Relaxed structures from a DFT study of these cases:
- solid Ag(C8H23Si3)(C11H20N2) (C8H23Si3 has SMILES CC[Si-]([Si](C)(C)C)[Si](C)(C)C, C11H20N2 has SMILES CC(C)(C)n1[c-][n+](C(C)(C)C)cc1); molecular crystal, 2 formula units per primitive cell
- gaseous Ag(C8H23Si3)(C11H20N2) (C8H23Si3 has SMILES CC[Si-]([Si](C)(C)C)[Si](C)(C)C, C11H20N2 has SMILES CC(C)(C)n1[c-][n+](C(C)(C)C)cc1); 2 formula units per primitive cell

They can include metastable forms, forms that only their symmetry keeps from distorting, and reference structures, such as a clean host or a free molecule. Many lattices were held, and may come from another functional.

The crystal (Ag(C8H23Si3)(C11H20N2)), relaxed in rev-vdW-DF2 with the lattice free:
{"group": "P-1", "cell": {"a": 10.564, "b": 11.729, "c": 11.861, "alpha": 72.71, "beta": 70.35, "gamma": 74.54}, "sites": [["Ag", "2i", 0.3892, 0.2748, 0.1119], ["C", "2i", 0.0082, 0.882, 0.6615], ["C", "2i", 0.0418, 0.6575, 0.8668], ["C", "2i", 0.0969, 0.1998, 0.6119], ["C", "2i", 0.1407, 0.5831, 0.1814], ["C", "2i", 0.1526, 0.6386, 0.596], ["C", "2i", 0.1627, 0.491, 0.2991], ["C", "2i", 0.1774, 0.0437, 0.9891], ["C", "2i", 0.266, 0.8757, 0.8756], ["C", "2i", 0.2699, 0.8632, 0.1759], ["C", "2i", 0.3018, 0.9484, 0.9453], ["C", "2i", 0.3107, 0.358, 0.8329], ["C", "2i", 0.3205, 0.0354, 0.4572], ["C", "2i", 0.3365, 0.7694, 0.247], ["C", "2i", 0.3841, 0.2554, 0.501], ["C", "2i", 0.4211, 0.0129, 0.8636], ["C", "2i", 0.4444, 0.4984, 0.8507], ["C", "2i", 0.4507, 0.3955, 0.7927], ["C", "2i", 0.4521, 0.7688, 0.0477], ["C", "2i", 0.496, 0.4381, 0.6528], ["H", "2i", 0.0158, 0.1611, 0.6056], ["H", "2i", 0.0169, 0.9158, 0.5626], ["H", "2i", 0.0346, 0.2924, 0.0666], ["H", "2i", 0.0378, 0.5603, 0.9056], ["H", "2i", 0.052, 0.2929, 0.6247], ["H", "2i", 0.053, 0.5714, 0.158], ["H", "2i", 0.0711, 0.5034, 0.3778], ["H", "2i", 0.0875, 0.067, 0.2887], ["H", "2i", 0.0876, 0.0026, 0.0471], ["H", "2i", 0.0948, 0.9031, 0.6787], ["H", "2i", 0.1213, 0.6779, 0.19], ["H", "2i", 0.127, 0.1455, 0.6957], ["H", "2i", 0.1326, 0.6665, 0.5052], ["H", "2i", 0.1437, 0.6708, 0.8607], ["H", "2i", 0.1501, 0.1074, 0.9079], ["H", "2i", 0.167, 0.5385, 0.6233], ["H", "2i", 0.1776, 0.9278, 0.2033], ["H", "2i", 0.1822, 0.8276, 0.9358], ["H", "2i", 0.2003, 0.0968, 0.0402], ["H", "2i", 0.231, 0.5716, 0.102], ["H", "2i", 0.2335, 0.9377, 0.796], ["H", "2i", 0.2349, 0.4367, 0.8046], ["H", "2i", 0.2471, 0.5088, 0.3229], ["H", "2i", 0.2495, 0.6652, 0.5855], ["H", "2i", 0.2527, 0.9976, 0.4304], ["H", "2i", 0.276, 0.3262, 0.9338], ["H", "2i", 0.3119, 0.7399, 0.3462], ["H", "2i", 0.3152, 0.2851, 0.7899], ["H", "2i", 0.3352, 0.9771, 0.5458], ["H", "2i", 0.343, 0.3461, 0.5214], ["H", "2i", 0.3555, 0.8082, 0.8419], ["H", "2i", 0.3735, 0.5793, 0.8174], ["H", "2i", 0.3933, 0.0746, 0.7817], ["H", "2i", 0.4033, 0.5349, 0.3801], ["H", "2i", 0.4066, 0.4729, 0.9518], ["H", "2i", 0.4181, 0.1935, 0.5802], ["H", "2i", 0.4207, 0.0285, 0.3878], ["H", "2i", 0.4213, 0.518, 0.6251], ["H", "2i", 0.4442, 0.0667, 0.9136], ["H", "2i", 0.4544, 0.4769, 0.1746], ["H", "2i", 0.4753, 0.2626, 0.4207], ["H", "2i", 0.486, 0.0526, 0.1679], ["H", "2i", 0.499, 0.3682, 0.6068], ["N", "2i", 0.3417, 0.8619, 0.0546], ["N", "2i", 0.447, 0.7125, 0.1675], ["Si", "2i", 0.0052, 0.7133, 0.7114], ["Si", "2i", 0.2038, 0.3233, 0.2858], ["Si", "2i", 0.2493, 0.1992, 0.4698]]}

A free molecule (1 Ag, 19 C, 43 H, 2 N and 3 Si atoms), relaxed in rev-vdW-DF2:
68
pbc="F F F"
H 2.57 -1.644 4.721
H 0.699 -3.613 4.409
H 4.056 -0.896 1.302
H 4.064 0.873 1.037
H 2.738 -0.122 0.374
H 2.329 2.345 2.265
H 1.145 1.572 3.362
H 1.016 1.342 1.593
H 4.232 1.295 3.479
H 4.303 -0.451 3.796
H 3.102 0.577 4.645
H -0.128 -3.112 -0.1
H -1.128 -4.564 0.176
H 0.577 -4.538 0.715
H -2.346 -2.094 2.787
H -2.872 -3.115 1.417
H -1.861 -1.676 1.117
H -0.226 -5.213 3.039
H -1.903 -5.154 2.461
H -1.444 -4.207 3.891
H -1.886 -2.211 -2.164
H -2.504 -2.208 -3.836
H -3.153 -1.067 -2.638
H -1.282 4.155 -1.034
H -1.246 3.236 0.491
H -2.742 4.061 -0.018
H -4.489 1.644 0.121
H -3.993 0.08 -0.575
H -3.107 0.751 0.812
H -3.825 1.593 -3.367
H -2.828 3.058 -3.512
H -4.306 3.081 -2.514
H 2.437 2.349 -0.712
H 1.188 3.613 -0.802
H 2.642 3.725 -1.828
H 3.164 1.696 -4.067
H 1.946 0.477 -4.519
H 2.841 0.309 -2.992
H 1.152 3.901 -4.46
H -0.372 3.984 -3.542
H -0.185 2.786 -4.842
H -1.521 0.109 -4.182
H -0.264 -1.057 -3.753
Ag 0.2 -0.547 0.073
C 1.876 -1.809 3.909
C 0.944 -2.789 3.754
C 0.828 -1.446 1.931
N 1.793 -0.998 2.788
N 0.314 -2.553 2.542
C 3.421 0.001 1.23
C 1.722 1.442 2.433
C 3.621 0.407 3.69
C -0.336 -3.932 0.605
C -2.043 -2.51 1.814
C -1.097 -4.554 2.905
C -2.231 -1.561 -2.985
C 2.638 0.215 2.532
C -0.792 -3.386 1.964
C -1.871 3.49 -0.382
C -3.618 1.014 -0.129
C -3.44 2.466 -2.813
C 1.904 3.026 -1.399
C 2.371 1.038 -3.671
C 0.343 3.295 -4.019
C -1.155 -0.535 -3.361
Si -2.432 1.926 -1.299
Si 1.037 2.043 -2.771
Si -0.587 0.588 -1.893
